Relaxed structures from a DFT study of these cases:
- tricarbonyl(trimethylenemethane)ruthenium adsorbed on a full inhibitor layer of ethanol (bound by EtOH → C2H5O* + ½ H2; 6.7 per nm²) on bare W(110)
- the reaction Ru(tmm)(CO)3 → C7H5O3Ru* + H* (by C-H scission; Ru(tmm)(CO)3 = tricarbonyl(trimethylenemethane)ruthenium) at a full inhibitor layer of ethanol (bound by EtOH → C2H5O* + ½ H2; 6.7 per nm²) on bare W(110)
- the reaction [C2H5O]* + Ru(tmm)(CO)3 → [C2H5O]Ru(tmm)(CO)2* + CO (Ru(tmm)(CO)3 = tricarbonyl(trimethylenemethane)ruthenium) at a full inhibitor layer of ethanol (bound by EtOH → C2H5O* + ½ H2; 6.7 per nm²) on bare W(110)
- tricarbonyl(trimethylenemethane)ruthenium adsorbed on a full inhibitor layer of ethanol (bound by EtOH → C2H5O* + ½ H2; 6.7 per nm²), less one molecule per cell, on bare W(110)
- the reaction Ru(tmm)(CO)3 → C7H5O3Ru* + H* (by C-H scission; Ru(tmm)(CO)3 = tricarbonyl(trimethylenemethane)ruthenium) at a full inhibitor layer of ethanol (bound by EtOH → C2H5O* + ½ H2; 6.7 per nm²), less one molecule per cell, on bare W(110)
- the reaction Ru(tmm)(CO)3 → Ru(tmm)(CO)3* (between the inhibitors; Ru(tmm)(CO)3 = tricarbonyl(trimethylenemethane)ruthenium) at a full inhibitor layer of ethanol (bound by EtOH → C2H5O* + ½ H2; 6.7 per nm²), less one molecule per cell, on bare W(110)
- the reaction [C2H5O]* + Ru(tmm)(CO)3 → [C2H5O]Ru(tmm)(CO)2* + CO (Ru(tmm)(CO)3 = tricarbonyl(trimethylenemethane)ruthenium) at a full inhibitor layer of ethanol (bound by EtOH → C2H5O* + ½ H2; 6.7 per nm²), less one molecule per cell, on bare W(110)

They can include metastable forms and reference structures, such as a clean host or a free molecule. Learned potentials proposed many of the starting structures, and made any amorphous part.

A slab (C25H51O12RuW84), relaxed in r2SCAN+rVV10 with the first 42 atoms held:
173
Lattice="12.9382 0 0 -5.9863 11.47 0 0 0 30" pbc="T T F"
W 3.862 0.273 6
W 11.586 0.819 6
W 6.373 1.365 6
W 1.159 1.912 6
W 8.883 2.458 6
W 3.669 3.004 6
W -1.545 3.55 6
W 6.179 4.096 6
W 0.965 4.643 6
W 8.69 5.189 6
W 3.476 5.735 6
W -1.738 6.281 6
W 5.986 6.827 6
W 0.772 7.374 6
W 8.497 7.92 6
W 3.283 8.466 6
W -1.931 9.012 6
W 5.793 9.558 6
W 0.579 10.104 6
W -4.635 10.651 6
W 3.09 11.197 6
W 0 0 8.235
W 7.724 0.546 8.235
W 2.51 1.092 8.235
W 10.235 1.639 8.235
W 5.021 2.185 8.235
W -0.193 2.731 8.235
W 7.531 3.277 8.235
W 2.317 3.823 8.235
W 10.042 4.37 8.235
W 4.828 4.916 8.235
W -0.386 5.462 8.235
W 7.338 6.008 8.235
W 2.124 6.554 8.235
W -3.09 7.101 8.235
W 4.635 7.647 8.235
W -0.579 8.193 8.235
W 7.145 8.739 8.235
W 1.931 9.285 8.235
W -3.283 9.832 8.235
W 4.441 10.378 8.235
W -0.772 10.924 8.235
W 0.988 4.641 10.44
W 8.481 7.953 10.441
W -4.661 10.639 10.428
W 3.857 0.244 10.49
W 11.558 0.801 10.461
W 6.372 1.372 10.484
W 1.13 1.893 10.472
W 8.882 2.492 10.497
W 3.673 2.996 10.484
W -1.539 3.574 10.465
W 6.181 4.085 10.489
W 8.698 5.184 10.501
W 3.504 5.751 10.461
W -1.726 6.291 10.469
W 6.001 6.85 10.479
W 0.773 7.369 10.494
W 3.307 8.505 10.465
W -1.925 9.005 10.475
W 5.778 9.582 10.505
W 0.574 10.071 10.456
W 3.081 11.207 10.471
W 2.397 1.026 12.506
W -0.296 2.723 12.548
W 2.255 6.531 12.527
W 7.707 0.459 12.576
W 10.239 1.73 12.59
W 4.862 4.907 12.559
W -3.075 7.206 12.565
W 7.218 8.806 12.619
W 1.942 9.324 12.647
W -0.776 10.896 12.613
W 2.347 3.896 12.683
W -0.336 5.445 12.661
W 7.336 5.992 12.697
W 5.022 2.146 12.77
W 7.407 3.193 12.793
W 10.005 4.455 12.823
W 4.674 7.627 12.832
W -0.481 8.155 12.808
W -3.237 9.862 12.823
W -0.015 0.063 12.866
W 4.398 10.346 12.896
O 3.14 2.342 13.979
C -1.971 6.17 14.008
O 8.724 1.585 14.053
O 0.541 3.938 14.06
O 5.111 0.587 14.349
C 8.492 4.395 14.345
C 7.843 7.326 14.282
O -0.745 6.628 14.394
O 0.915 8.707 14.365
O 4.579 7.4 14.718
O 7.389 8.414 14.745
O -3.145 9.942 14.734
O -0.022 0.265 14.755
O 7.479 3.759 14.829
O 4.413 10.426 14.803
Ru 9.213 6.056 15.001
H 1.269 6.753 14.997
H 0.943 11.425 15.06
H 6.532 1.665 15.333
C 1.441 7.785 15.334
C 6.132 0.654 15.353
H 11.081 1.497 15.372
C 3.088 2.213 15.421
C 0.064 3.714 15.418
H -0.985 3.999 15.402
H 5.491 5.708 15.419
H 2.511 7.927 15.366
C 8.932 1.536 15.499
H -2.533 8.169 15.531
H 3.332 1.176 15.649
H 0.121 2.638 15.59
H 10.34 3.11 15.622
H -1.353 9.464 15.584
H 2.056 2.394 15.703
H 3.815 4.204 15.684
C -2.42 9.247 15.715
H 8.79 0.505 15.79
H 5.071 2.991 15.842
C 5.143 6.683 15.792
H 2.651 10.122 15.787
H -4.763 10.515 15.794
C 10.283 2.054 15.869
H 3.85 8.844 15.902
C 3.722 9.918 15.925
C -5.704 11.031 15.947
H 8.176 2.157 15.97
C 4.024 3.203 16.063
H 6.022 7.231 16.125
H 6.462 10.271 16.068
H 1.883 4.47 16.304
C 0.808 4.505 16.459
H 0.486 5.541 16.462
H 3.243 6.057 16.637
H -0.241 7.773 16.692
C 0.82 8.025 16.691
C 5.693 0.32 16.761
H 7.077 5.491 16.84
C -2.602 5.8 16.838
C 8.044 5.987 16.843
H 10.404 1.976 16.95
H -1.686 5.216 16.862
H -0.622 10.76 16.858
C 4.182 6.51 16.953
H 0.935 9.075 16.972
H 4.904 0.977 17.123
H 1.197 1.145 17.121
H 3.886 3.206 17.147
H -2.41 6.838 17.12
C -2.892 9.567 17.119
C 0.351 0.457 17.166
H 7.975 7.032 17.165
H 12.378 1.038 17.307
H -3.893 9.167 17.293
C 4.182 10.407 17.285
H -2.914 10.643 17.298
H 10.219 0.019 17.367
H 6.559 0.46 17.416
H 0.594 4.08 17.444
H 1.321 7.419 17.449
H 3.957 7.461 17.439
C 9.139 5.241 17.477
H 5.153 9.995 17.558
H 4.643 5.858 17.699
H -2.214 9.115 17.848
H 3.456 10.049 18.022
H -5.498 11.302 18.052
C 9.042 4.119 18.212
H 9.925 3.574 18.525
H 8.075 3.736 18.522

A slab (C25H51O12RuW84), relaxed in r2SCAN+rVV10 with the first 42 atoms held:
173
Lattice="12.9382 0 0 -5.9863 11.47 0 0 0 30" pbc="T T F"
W 3.862 0.273 6
W 11.586 0.819 6
W 6.373 1.365 6
W 1.159 1.912 6
W 8.883 2.458 6
W 3.669 3.004 6
W -1.545 3.55 6
W 6.179 4.096 6
W 0.965 4.643 6
W 8.69 5.189 6
W 3.476 5.735 6
W -1.738 6.281 6
W 5.986 6.827 6
W 0.772 7.374 6
W 8.497 7.92 6
W 3.283 8.466 6
W -1.931 9.012 6
W 5.793 9.558 6
W 0.579 10.104 6
W -4.635 10.651 6
W 3.09 11.197 6
W 0 0 8.235
W 7.724 0.546 8.235
W 2.51 1.092 8.235
W 10.235 1.639 8.235
W 5.021 2.185 8.235
W -0.193 2.731 8.235
W 7.531 3.277 8.235
W 2.317 3.823 8.235
W 10.042 4.37 8.235
W 4.828 4.916 8.235
W -0.386 5.462 8.235
W 7.338 6.008 8.235
W 2.124 6.554 8.235
W -3.09 7.101 8.235
W 4.635 7.647 8.235
W -0.579 8.193 8.235
W 7.145 8.739 8.235
W 1.931 9.285 8.235
W -3.283 9.832 8.235
W 4.441 10.378 8.235
W -0.772 10.924 8.235
W 3.278 8.466 10.446
W 3.873 0.286 10.488
W 11.58 0.82 10.492
W 6.364 1.37 10.455
W 1.152 1.905 10.47
W 8.898 2.47 10.461
W 3.67 3.019 10.519
W -1.546 3.55 10.496
W 6.172 4.115 10.48
W 0.952 4.638 10.467
W 8.707 5.196 10.489
W 3.487 5.757 10.454
W -1.734 6.286 10.477
W 5.992 6.846 10.46
W 0.763 7.361 10.473
W 8.509 7.912 10.497
W -1.931 9.009 10.479
W 5.774 9.542 10.509
W 0.567 10.086 10.453
W -4.643 10.648 10.462
W 3.091 11.193 10.461
W 7.694 0.551 12.52
W 2.444 1.021 12.615
W 7.546 3.251 12.627
W 2.323 3.81 12.626
W 4.875 4.982 12.627
W 2.171 6.476 12.552
W 7.141 8.766 12.638
W 1.937 9.333 12.626
W -3.171 9.854 12.644
W 4.319 10.372 12.633
W 0.079 0.055 12.658
W 10.225 1.63 12.718
W -0.288 2.7 12.655
W 9.978 4.42 12.673
W -0.357 5.421 12.691
W 7.358 6.059 12.706
W -2.984 7.149 12.711
W -0.499 8.127 12.66
W -0.785 10.961 12.655
W 5.143 2.181 12.812
W 4.617 7.645 12.869
H 7.594 7.409 13.913
O 2.733 2.381 14.19
O 5.07 3.721 14.241
C 8.14 4.516 14.225
O 10.323 0.17 14.335
O -0.013 4.102 14.324
O 0.925 8.537 14.301
O 6.837 10.14 14.254
O 5.268 0.729 14.395
O -3.126 8.533 14.354
H 7.426 5.445 14.464
H 1.765 6.63 14.649
H 7.313 0.581 14.78
O 4.659 7.792 14.778
H 1.098 1.564 15.12
H -1.203 8.708 15.108
H -1.735 3.42 15.173
C 1.558 7.614 15.174
H 2.748 10.599 15.176
H -4.378 10.786 15.177
C 6.346 0.722 15.324
C 2.003 2.118 15.407
C -0.946 4.128 15.422
H -1.397 5.125 15.439
C -2.226 8.979 15.385
H -2.259 10.072 15.391
C -5.282 10.221 15.433
C 3.764 10.93 15.447
H 8.749 2.225 15.482
C 8.795 4.359 15.505
H 2.524 8.025 15.467
H 4.364 10.024 15.533
C 4.991 3.887 15.638
H 3.94 5.76 15.58
H 7.974 9.207 15.677
H 6.431 1.708 15.79
H 1.675 3.073 15.796
H 2.894 4.375 15.811
H 6.325 8.28 15.844
H 0.203 10.128 15.834
H 5.866 6.592 15.938
C 5.465 7.615 15.923
H 3.299 0.501 15.986
H 5.958 4.306 15.977
H 4.9 2.9 16.087
C 9.083 3.071 16.071
C 3.865 4.791 16.069
H -0.224 6.791 16.067
H 8.628 6.41 16.189
H 12.597 0.4 16.326
C 0.202 11.091 16.341
C 2.799 1.356 16.439
C 0.709 7.266 16.372
C 9.015 5.428 16.45
H 10.037 2.913 16.553
C 6.924 10.857 16.582
C 9.73 0.187 16.779
C -0.36 3.809 16.782
H -2.34 7.379 16.834
C -2.539 8.445 16.763
H 8.865 0.831 16.906
H 10.624 0.789 16.923
H 3.55 1.971 16.931
H -0.128 2.75 16.902
H 9.988 5.463 16.93
H 6.041 10.285 16.859
H -0.723 11.217 16.904
H 0.537 4.395 16.989
H 1.259 6.577 17.016
H 0.478 8.161 16.952
H -3.574 8.623 17.057
H 4.215 8.887 17.146
H 1.027 11.114 17.054
H 2.12 1 17.214
H 3.915 4.925 17.153
C 4.691 7.908 17.195
H 3.911 7.169 17.376
H -1.098 4.069 17.546
H -1.895 8.957 17.483
H -5.359 10.898 17.455
Ru 7.775 4.015 17.57
H 3.715 10.911 17.579
H 5.365 7.901 18.051
C 6.661 2.569 18.159
O 6.017 1.743 18.641
C 6.731 5.286 18.557
C 9.082 3.776 18.878
O 6.204 6.001 19.289
O 9.88 3.629 19.693

A slab (C25H51O12RuW84), relaxed in r2SCAN+rVV10 with the first 42 atoms held:
173
Lattice="12.9382 0 0 -5.9863 11.47 0 0 0 30" pbc="T T F"
W 3.862 0.273 6
W 11.586 0.819 6
W 6.373 1.365 6
W 1.159 1.912 6
W 8.883 2.458 6
W 3.669 3.004 6
W -1.545 3.55 6
W 6.179 4.096 6
W 0.965 4.643 6
W 8.69 5.189 6
W 3.476 5.735 6
W -1.738 6.281 6
W 5.986 6.827 6
W 0.772 7.374 6
W 8.497 7.92 6
W 3.283 8.466 6
W -1.931 9.012 6
W 5.793 9.558 6
W 0.579 10.104 6
W -4.635 10.651 6
W 3.09 11.197 6
W 0 0 8.235
W 7.724 0.546 8.235
W 2.51 1.092 8.235
W 10.235 1.639 8.235
W 5.021 2.185 8.235
W -0.193 2.731 8.235
W 7.531 3.277 8.235
W 2.317 3.823 8.235
W 10.042 4.37 8.235
W 4.828 4.916 8.235
W -0.386 5.462 8.235
W 7.338 6.008 8.235
W 2.124 6.554 8.235
W -3.09 7.101 8.235
W 4.635 7.647 8.235
W -0.579 8.193 8.235
W 7.145 8.739 8.235
W 1.931 9.285 8.235
W -3.283 9.832 8.235
W 4.441 10.378 8.235
W -0.772 10.924 8.235
W 3.288 8.47 10.435
W 3.864 0.28 10.469
W 11.572 0.815 10.478
W 6.366 1.395 10.471
W 1.155 1.916 10.473
W 8.893 2.479 10.477
W 3.672 3.027 10.507
W -1.546 3.542 10.476
W 6.177 4.114 10.505
W 0.967 4.649 10.469
W 8.705 5.183 10.49
W 3.491 5.759 10.461
W -1.723 6.282 10.478
W 6.001 6.844 10.474
W 0.776 7.378 10.473
W 8.517 7.914 10.491
W -1.926 9.006 10.477
W 5.777 9.542 10.505
W 0.568 10.099 10.452
W -4.648 10.646 10.46
W 3.085 11.203 10.465
W 7.69 0.585 12.531
W 2.456 1.013 12.578
W -0.271 2.655 12.591
W 4.87 4.988 12.64
W -0.325 5.475 12.642
W 2.221 6.536 12.552
W 7.155 8.779 12.648
W 1.938 9.336 12.636
W 4.318 10.381 12.613
W -0.803 10.946 12.616
W 0.078 0.039 12.659
W 10.235 1.653 12.723
W 7.491 3.306 12.726
W 2.342 3.881 12.703
W 10.016 4.406 12.687
W 7.422 6.115 12.706
W -2.961 7.155 12.688
W -0.443 8.142 12.685
W -3.159 9.849 12.661
W 5.033 2.138 12.795
W 4.648 7.66 12.882
H 7.566 7.447 13.944
O 3.062 2.335 14.108
O 5.644 3.635 14.126
O 0.464 3.967 14.078
C 8.33 4.608 14.159
O 10.369 0.168 14.315
O 6.894 10.146 14.277
O 5.41 0.666 14.366
O -3.049 8.486 14.351
O 0.912 8.779 14.38
H 7.669 5.517 14.509
H 7.391 0.072 14.63
O 4.714 7.785 14.784
H 1.527 6.882 14.937
H -1.378 9.409 15.128
H -4.252 10.71 15.114
C 6.582 0.635 15.174
H 1.523 1.481 15.151
C 9.345 4.436 15.196
H 9.041 2.321 15.331
H -1.139 4.019 15.301
C 1.615 7.928 15.3
H 2.671 8.19 15.273
H 2.96 10.476 15.279
H 6.953 1.645 15.359
C 2.437 2.031 15.394
C -0.075 3.855 15.421
H -1.5 7.67 15.409
C -2.069 8.606 15.401
C -5.19 10.231 15.426
H 4.285 5.508 15.474
C 3.939 10.936 15.487
C 5.647 3.842 15.554
H 4.644 10.112 15.605
H 9.471 6.513 15.731
H 7.996 9.213 15.726
H 0.072 2.829 15.76
H 2.145 2.981 15.833
C 9.622 3.132 15.757
H 6.566 4.385 15.785
H 3.625 0.317 15.915
H 6.031 6.711 15.94
H 6.246 8.451 15.946
H 10.63 2.845 16.013
H 5.717 2.866 16.03
H 3.553 4.015 16.048
C 9.868 5.536 15.987
C 5.489 7.667 15.953
C 4.46 4.606 16.063
H 0.143 5.86 16.106
H -0.184 0.504 16.207
H -2.017 5.551 16.235
H -0.085 10.389 16.255
C 3.292 1.256 16.351
C 0.499 4.867 16.371
H 1.59 4.887 16.362
C 0.35 11.361 16.466
C 7.106 10.995 16.554
H 4.163 1.825 16.668
C 1.118 8.037 16.727
C 9.858 0.266 16.771
H 9.024 0.961 16.808
H 0.041 7.899 16.813
C -2.654 8.867 16.775
H -3.074 9.868 16.862
H 10.77 0.83 16.952
H -3.417 8.139 17.05
H 6.249 10.464 16.969
H 1.29 11.214 16.996
H 5.678 0.451 17.125
H 4.666 4.891 17.098
H 2.693 1.051 17.242
H 3.87 7.008 17.229
C 4.629 7.789 17.195
H 4.115 8.752 17.221
H 1.378 9.005 17.153
H 1.601 7.272 17.335
Ru 8.691 4.326 17.356
H 0.161 4.643 17.386
H -5.111 11.136 17.362
H -1.85 8.791 17.511
H 3.75 11.03 17.598
C 7.452 3.07 18.096
C 7.863 5.862 18.137
H 5.252 7.706 18.085
C 10.142 4.041 18.51
O 6.718 2.341 18.608
O 7.492 6.831 18.643
O -1.905 3.887 19.225

A slab (C18H45O9W84), relaxed in r2SCAN+rVV10 with the first 42 atoms held:
156
Lattice="12.9382 0 0 -5.9863 11.47 0 0 0 25" pbc="T T F"
W 3.862 0.273 6
W 11.586 0.819 6
W 6.373 1.365 6
W 1.159 1.912 6
W 8.883 2.458 6
W 3.669 3.004 6
W -1.545 3.55 6
W 6.179 4.096 6
W 0.965 4.643 6
W 8.69 5.189 6
W 3.476 5.735 6
W -1.738 6.281 6
W 5.986 6.827 6
W 0.772 7.374 6
W 8.497 7.92 6
W 3.283 8.466 6
W -1.931 9.012 6
W 5.793 9.558 6
W 0.579 10.104 6
W -4.635 10.651 6
W 3.09 11.197 6
W 0 0 8.235
W 7.724 0.546 8.235
W 2.51 1.092 8.235
W 10.235 1.639 8.235
W 5.021 2.185 8.235
W -0.193 2.731 8.235
W 7.531 3.277 8.235
W 2.317 3.823 8.235
W 10.042 4.37 8.235
W 4.828 4.916 8.235
W -0.386 5.462 8.235
W 7.338 6.008 8.235
W 2.124 6.554 8.235
W -3.09 7.101 8.235
W 4.635 7.647 8.235
W -0.579 8.193 8.235
W 7.145 8.739 8.235
W 1.931 9.285 8.235
W -3.283 9.832 8.235
W 4.441 10.378 8.235
W -0.772 10.924 8.235
W 8.892 2.469 10.441
W 3.865 0.282 10.482
W 11.583 0.82 10.492
W 6.357 1.382 10.477
W 1.159 1.908 10.467
W 3.681 3.015 10.508
W -1.545 3.543 10.482
W 6.173 4.099 10.49
W 0.96 4.637 10.466
W 8.707 5.197 10.467
W 3.494 5.759 10.463
W -1.727 6.285 10.48
W 5.995 6.836 10.462
W 0.768 7.367 10.478
W 8.511 7.925 10.48
W 3.289 8.466 10.458
W -1.931 9.002 10.483
W 5.774 9.536 10.524
W 0.568 10.089 10.453
W -4.645 10.649 10.47
W 3.085 11.194 10.47
W 7.678 0.571 12.516
W 2.183 6.459 12.548
W 2.446 1.025 12.619
W 7.525 3.314 12.641
W 2.408 3.833 12.601
W 9.967 4.377 12.594
W 7.385 6.116 12.6
W 7.105 8.744 12.648
W 1.918 9.329 12.639
W 0.07 0.063 12.657
W 10.212 1.668 12.713
W -0.266 2.697 12.659
W 4.931 4.992 12.662
W -0.325 5.448 12.698
W -3.086 7.104 12.706
W -0.503 8.13 12.667
W -3.178 9.849 12.654
W 4.298 10.397 12.656
W -0.829 10.95 12.654
W 5.065 2.109 12.866
W 4.638 7.65 12.913
O 3.017 2.422 14.109
O 5.904 3.614 14.136
O 10.389 0.24 14.305
O -0.23 4.078 14.32
O -3.261 8.499 14.306
O 0.786 8.705 14.326
O 6.848 10.113 14.256
O 5.218 0.607 14.459
O 4.549 7.88 14.817
H 7.145 1.051 15.066
H -4.334 10.689 15.141
H 1.292 2.419 15.206
H -2.122 4.104 15.174
H 2.24 7.5 15.18
H 0.664 10.813 15.173
H 2.689 11.064 15.24
C 6.319 0.37 15.342
H 0.568 6.919 15.333
H -1.459 8.387 15.309
C 2.359 2.563 15.397
C -1.076 3.875 15.448
H 7.067 4.707 15.4
C 1.202 7.81 15.368
C -5.301 10.268 15.443
C 6.316 3.914 15.491
C -2.526 8.52 15.527
C 3.693 11.41 15.505
H -1.047 2.808 15.695
H 2.511 3.599 15.717
H 4.58 5.121 15.789
H 6.036 6.879 15.819
H 9.198 1.994 15.905
H 6.809 3.026 15.893
H -2.945 6.458 15.947
C 5.367 7.742 15.95
H 7.822 9.277 15.861
H 2.788 0.56 16.026
H -0.209 0.67 15.984
H 6.001 8.626 16.023
H -2.641 9.512 15.983
H 4.199 10.56 15.974
C 5.155 4.367 16.333
C 9.63 1.135 16.428
C 2.852 1.576 16.415
H -0.72 5.775 16.398
C -3.033 7.428 16.444
C 6.959 11.171 16.443
H 4.494 3.545 16.592
C -0.625 4.712 16.622
H 3.884 1.756 16.687
H 8.853 7.582 16.695
C 1.097 8.496 16.714
C 5.992 0.517 16.814
H 10.627 1.409 16.772
H 1.769 9.356 16.763
H 6.024 10.743 16.802
H 0.418 4.501 16.871
H 0.079 8.844 16.898
H 5.801 1.547 17.116
H 3.832 6.786 17.143
H -0.859 11.375 17.076
C 4.529 7.623 17.207
H 9.018 0.911 17.305
H 2.235 1.656 17.314
H 5.526 4.816 17.258
H -5.323 11.323 17.302
H 6.844 0.154 17.393
H -2.453 7.405 17.371
H 3.95 8.534 17.367
H -1.245 4.493 17.496
H 1.375 7.801 17.51
H 5.175 7.471 18.076

A slab (C25H51O12RuW84), relaxed in r2SCAN+rVV10 with the first 42 atoms held:
173
Lattice="12.9382 0 0 -5.9863 11.47 0 0 0 30" pbc="T T F"
W 3.862 0.273 6
W 11.586 0.819 6
W 6.373 1.365 6
W 1.159 1.912 6
W 8.883 2.458 6
W 3.669 3.004 6
W -1.545 3.55 6
W 6.179 4.096 6
W 0.965 4.643 6
W 8.69 5.189 6
W 3.476 5.735 6
W -1.738 6.281 6
W 5.986 6.827 6
W 0.772 7.374 6
W 8.497 7.92 6
W 3.283 8.466 6
W -1.931 9.012 6
W 5.793 9.558 6
W 0.579 10.104 6
W -4.635 10.651 6
W 3.09 11.197 6
W 0 0 8.235
W 7.724 0.546 8.235
W 2.51 1.092 8.235
W 10.235 1.639 8.235
W 5.021 2.185 8.235
W -0.193 2.731 8.235
W 7.531 3.277 8.235
W 2.317 3.823 8.235
W 10.042 4.37 8.235
W 4.828 4.916 8.235
W -0.386 5.462 8.235
W 7.338 6.008 8.235
W 2.124 6.554 8.235
W -3.09 7.101 8.235
W 4.635 7.647 8.235
W -0.579 8.193 8.235
W 7.145 8.739 8.235
W 1.931 9.285 8.235
W -3.283 9.832 8.235
W 4.441 10.378 8.235
W -0.772 10.924 8.235
W 8.914 2.447 10.42
W -1.511 3.55 10.427
W 0.979 4.644 10.439
W -4.651 10.64 10.445
W 3.872 0.274 10.502
W 11.582 0.783 10.454
W 6.385 1.396 10.498
W 1.15 1.888 10.478
W 3.682 3.028 10.523
W 6.164 4.094 10.495
W 8.687 5.178 10.455
W 3.482 5.761 10.46
W -1.731 6.298 10.472
W 5.973 6.854 10.453
W 0.754 7.371 10.494
W 8.5 7.95 10.484
W 3.296 8.505 10.474
W -1.928 9.016 10.49
W 5.79 9.57 10.521
W 0.564 10.084 10.47
W 3.084 11.189 10.474
W 2.443 1.059 12.528
W 2.202 6.539 12.54
W 7.717 0.482 12.578
W 10.261 1.677 12.569
W -0.291 2.705 12.552
W 10.141 4.369 12.606
W 7.269 6.007 12.619
W -3.099 7.138 12.603
W -0.781 10.982 12.642
W 7.688 3.251 12.688
W 2.297 3.923 12.671
W 4.869 4.942 12.685
W -0.315 5.472 12.712
W 7.224 8.76 12.669
W 1.891 9.32 12.663
W 4.624 7.634 12.838
W -0.546 8.148 12.767
W -3.237 9.884 12.822
W 0.016 0.039 12.893
W 5.063 2.178 12.883
W 4.384 10.368 12.877
O 8.633 1.723 14.046
O 3.146 2.413 14.005
C 6.649 4.344 13.988
O 0.446 3.939 14.12
C -2.291 5.7 14.087
C 7.853 7.256 14.28
O 5.107 0.671 14.435
O -1.188 6.467 14.423
O 0.775 8.719 14.379
O 5.422 3.951 14.484
O 4.528 7.548 14.74
O -3.163 10.025 14.731
O -0.008 0.153 14.776
Ru 8.675 5.531 14.781
O 7.538 8.333 14.839
O 4.34 10.43 14.782
H 6.986 0.216 15.076
H 0.76 6.78 15.103
H 10.704 2.846 15.164
H 2.29 7.634 15.255
C 1.207 7.742 15.343
C 6.131 0.809 15.423
H 10.879 1.097 15.417
H 6.424 1.861 15.442
C 2.84 2.084 15.394
H 3.067 1.023 15.517
C 8.876 1.876 15.478
H 1.765 2.211 15.482
C -0.036 3.836 15.493
H -1.06 4.205 15.486
H -1.299 9.863 15.539
H 5.568 6.034 15.614
H -2.246 8.391 15.55
H 2.476 10.552 15.606
C 10.341 1.992 15.726
H -0.06 2.771 15.729
C -2.304 9.469 15.707
H 8.354 2.783 15.784
H 3.296 9.012 15.761
C 3.447 10.085 15.815
C 5.102 6.977 15.895
H -4.883 10.35 15.893
H 8.45 1.021 15.994
H 1.705 4.984 15.995
C 7.143 10.929 15.993
H 6.313 10.228 16.092
H 3.463 3.998 16.161
H 5.89 7.652 16.244
H 4.655 2.74 16.376
C 3.589 2.941 16.381
C 0.797 4.629 16.479
C 9.51 6.491 16.521
H -2.36 6.69 16.53
C 7.704 5.089 16.687
H 3.279 6.102 16.669
H 8.901 7.368 16.721
C 0.807 8.153 16.742
C 5.768 0.369 16.826
H 10.525 2.192 16.782
H 7.204 4.13 16.827
H 0.247 5.494 16.844
H 7.051 5.933 16.891
H -0.278 8.143 16.85
H -0.265 10.759 16.926
C 4.097 6.738 17.004
H 1.176 9.152 16.977
C -2.778 9.778 17.113
C 0.265 0.379 17.194
H 4.822 0.79 17.158
H 1.143 1.026 17.156
C 9.056 5.276 17.189
C 3.932 10.439 17.207
H 10.155 0.026 17.316
H 12.316 1.003 17.293
H 1.088 4.019 17.335
H -3.736 9.304 17.325
H -2.89 10.853 17.266
H 3.197 2.743 17.383
H 3.678 7.666 17.394
H 6.546 0.735 17.504
H 1.229 7.459 17.471
H 4.815 9.86 17.482
H 4.604 6.226 17.827
H -2.053 9.405 17.841
C 9.822 4.393 17.875
H 3.141 10.193 17.922
H -2.069 4.594 18.072
H -5.638 11.238 18.097
H 9.401 3.474 18.265
